Relaxed structures: Fm-3m Cu(110) on P21/m Nb2Se3(10-1)

4 cells of Cu(110) on 1 of Nb2Se3(10-1), with [001] along [010]; the film is strained by −1.3% and −3.3% in the plane and +2.7% along its normal. The learned potential PET-MAD placed the film on the substrate, for up to three pairs of terminations. DFT then relaxed up to 6 Å on each side of the interface, with the rest of the substrate held and the rest of the film rigid, and the same atoms of each slab alone.

The strained slab of Fm-3m Cu(110) alone (Cu40), relaxed in r2SCAN+rVV10:
40
Lattice="3.4528 0 0 0 9.9641 0 0 0 25.6" pbc="T T F"
Cu 2.626 1.288 7.056
Cu 2.626 3.779 7.056
Cu 2.626 6.27 7.056
Cu 2.626 8.761 7.056
Cu 0.9 0.043 8.24
Cu 0.9 2.534 8.24
Cu 0.9 5.025 8.24
Cu 0.9 7.516 8.24
Cu 2.626 1.288 9.574
Cu 2.626 3.779 9.574
Cu 2.626 6.271 9.574
Cu 2.626 8.761 9.574
Cu 0.9 0.043 10.852
Cu 0.9 2.534 10.852
Cu 0.9 5.025 10.852
Cu 0.9 7.516 10.852
Cu 2.626 1.288 12.144
Cu 2.626 3.779 12.144
Cu 2.626 6.271 12.144
Cu 2.626 8.761 12.144
Cu 0.9 0.043 13.438
Cu 0.9 2.534 13.438
Cu 0.9 5.025 13.438
Cu 0.9 7.516 13.438
Cu 2.626 1.289 14.707
Cu 2.626 3.78 14.707
Cu 2.626 6.271 14.707
Cu 2.626 8.762 14.707
Cu 0.9 0.044 15.978
Cu 0.9 2.536 15.978
Cu 0.9 5.027 15.978
Cu 0.9 7.518 15.978
Cu 2.625 1.287 17.289
Cu 2.625 3.778 17.289
Cu 2.625 6.269 17.289
Cu 2.625 8.76 17.289
Cu 0.898 0.041 18.48
Cu 0.898 2.532 18.48
Cu 0.898 5.023 18.48
Cu 0.898 7.514 18.48
